Relaxed surfaces of Pt3Au (R-3m)

Miller indices refer to the conventional cell with roughly a = 2.8 Å, c = 28.4 Å. A slab's termination, or an adsorbate's site, needn't be the most stable one. Unless it was free, the lattice is the bulk crystal's, which may come from another functional.

A (0001) slab (1 Au and 3 Pt atoms), relaxed in RPBE with the first 2 atoms held:
4
Lattice="2.8374 0 0 -1.4187 2.4573 0 0 0 21.2561" pbc="T T F"
Au 0 0 5.831
Pt 0 1.638 8.278
Pt 1.419 0.819 10.587
Pt 0 0 12.899

A (0001) slab with H added as an adsorbate (7 Au, 1 H and 21 Pt atoms), relaxed in RPBE with the first 14 atoms held:
29
Lattice="-1.4187 7.3718 0 -7.0935 2.4573 0 0 0 21.2561" pbc="T T F"
Au 0 0 5.831
Au -4.256 2.457 5.831
Au -1.419 2.457 5.831
Au -5.675 4.915 5.831
Au -2.837 4.915 5.831
Au -7.094 7.372 5.831
Au -4.256 7.372 5.831
Pt -2.837 1.638 8.278
Pt -7.094 4.095 8.278
Pt -4.256 4.095 8.278
Pt -1.419 4.095 8.278
Pt -5.675 6.553 8.278
Pt -2.837 6.553 8.278
Pt -7.094 9.01 8.278
Pt -1.418 0.821 10.593
Pt -5.664 3.275 10.583
Pt -2.839 3.275 10.593
Pt -7.1 5.725 10.583
Pt -4.26 5.743 10.583
Pt -1.419 5.734 10.571
Pt -5.673 8.19 10.593
Pt -4.288 2.478 12.934
Pt -1.385 2.474 12.934
Pt -5.675 4.915 12.889
Pt -2.838 4.94 12.886
Pt -4.258 7.334 12.934
Pt -7.115 7.359 12.886
Pt -8.49 9.817 12.886
H -2.837 1.638 13.759

A (0001) slab with H added as an adsorbate (7 Au, 1 H and 21 Pt atoms), relaxed in RPBE with the first 14 atoms held:
29
Lattice="-1.4187 7.3718 0 -7.0935 2.4573 0 0 0 21.2561" pbc="T T F"
Au 0 0 5.831
Au -4.256 2.457 5.831
Au -1.419 2.457 5.831
Au -5.675 4.915 5.831
Au -2.837 4.915 5.831
Au -7.094 7.372 5.831
Au -4.256 7.372 5.831
Pt -2.837 1.638 8.278
Pt -7.094 4.095 8.278
Pt -4.256 4.095 8.278
Pt -1.419 4.095 8.278
Pt -5.675 6.553 8.278
Pt -2.837 6.553 8.278
Pt -7.094 9.01 8.278
Pt -1.419 0.819 10.601
Pt -5.678 3.276 10.58
Pt -2.835 3.273 10.58
Pt -7.101 5.731 10.583
Pt -4.255 5.737 10.58
Pt -1.417 5.741 10.583
Pt -5.669 8.186 10.583
Pt -4.276 2.469 12.88
Pt -5.655 4.926 12.88
Pt -2.837 4.891 12.88
Pt -7.094 7.372 12.889
Pt -1.415 2.488 12.954
Pt -4.285 7.36 12.954
Pt -8.487 9.81 12.954
H -1.419 0.819 13.793

A (0001) slab with S added as an adsorbate (7 Au, 21 Pt and 1 S atoms), relaxed in RPBE with the first 14 atoms held:
29
Lattice="-1.4187 7.3718 0 -7.0935 2.4573 0 0 0 21.2561" pbc="T T F"
Au 0 0 5.831
Au -4.256 2.457 5.831
Au -1.419 2.457 5.831
Au -5.675 4.915 5.831
Au -2.837 4.915 5.831
Au -7.094 7.372 5.831
Au -4.256 7.372 5.831
Pt -2.837 1.638 8.278
Pt -7.094 4.095 8.278
Pt -4.256 4.095 8.278
Pt -1.419 4.095 8.278
Pt -5.675 6.553 8.278
Pt -2.837 6.553 8.278
Pt -7.094 9.01 8.278
Pt -1.419 5.734 10.548
Pt -1.421 0.823 10.596
Pt -5.641 3.269 10.605
Pt -2.84 3.273 10.596
Pt -7.117 5.708 10.605
Pt -4.266 5.767 10.605
Pt -5.67 8.191 10.596
Pt -5.675 4.915 12.892
Pt -2.824 4.928 12.858
Pt -7.112 7.376 12.858
Pt -8.507 9.811 12.858
Pt -4.35 2.514 12.987
Pt -1.323 2.511 12.987
Pt -4.258 7.262 12.987
S -2.837 1.638 14.439

A (0001) slab with S added as an adsorbate (7 Au, 21 Pt and 1 S atoms), relaxed in RPBE with the first 14 atoms held:
29
Lattice="-1.4187 7.3718 0 -7.0935 2.4573 0 0 0 21.2561" pbc="T T F"
Au 0 0 5.831
Au -4.256 2.457 5.831
Au -1.419 2.457 5.831
Au -5.675 4.915 5.831
Au -2.837 4.915 5.831
Au -7.094 7.372 5.831
Au -4.256 7.372 5.831
Pt -2.837 1.638 8.278
Pt -7.094 4.095 8.278
Pt -4.256 4.095 8.278
Pt -1.419 4.095 8.278
Pt -5.675 6.553 8.278
Pt -2.837 6.553 8.278
Pt -7.094 9.01 8.278
Pt -1.419 0.819 10.593
Pt -5.683 3.27 10.586
Pt -2.828 3.273 10.586
Pt -7.12 5.729 10.594
Pt -4.257 5.744 10.586
Pt -1.409 5.759 10.594
Pt -5.658 8.17 10.594
Pt -4.28 2.481 12.867
Pt -5.642 4.923 12.867
Pt -2.846 4.882 12.867
Pt -7.094 7.372 12.883
Pt -1.404 2.525 13
Pt -4.322 7.35 13
Pt -8.46 9.783 13
S -1.419 0.819 14.501
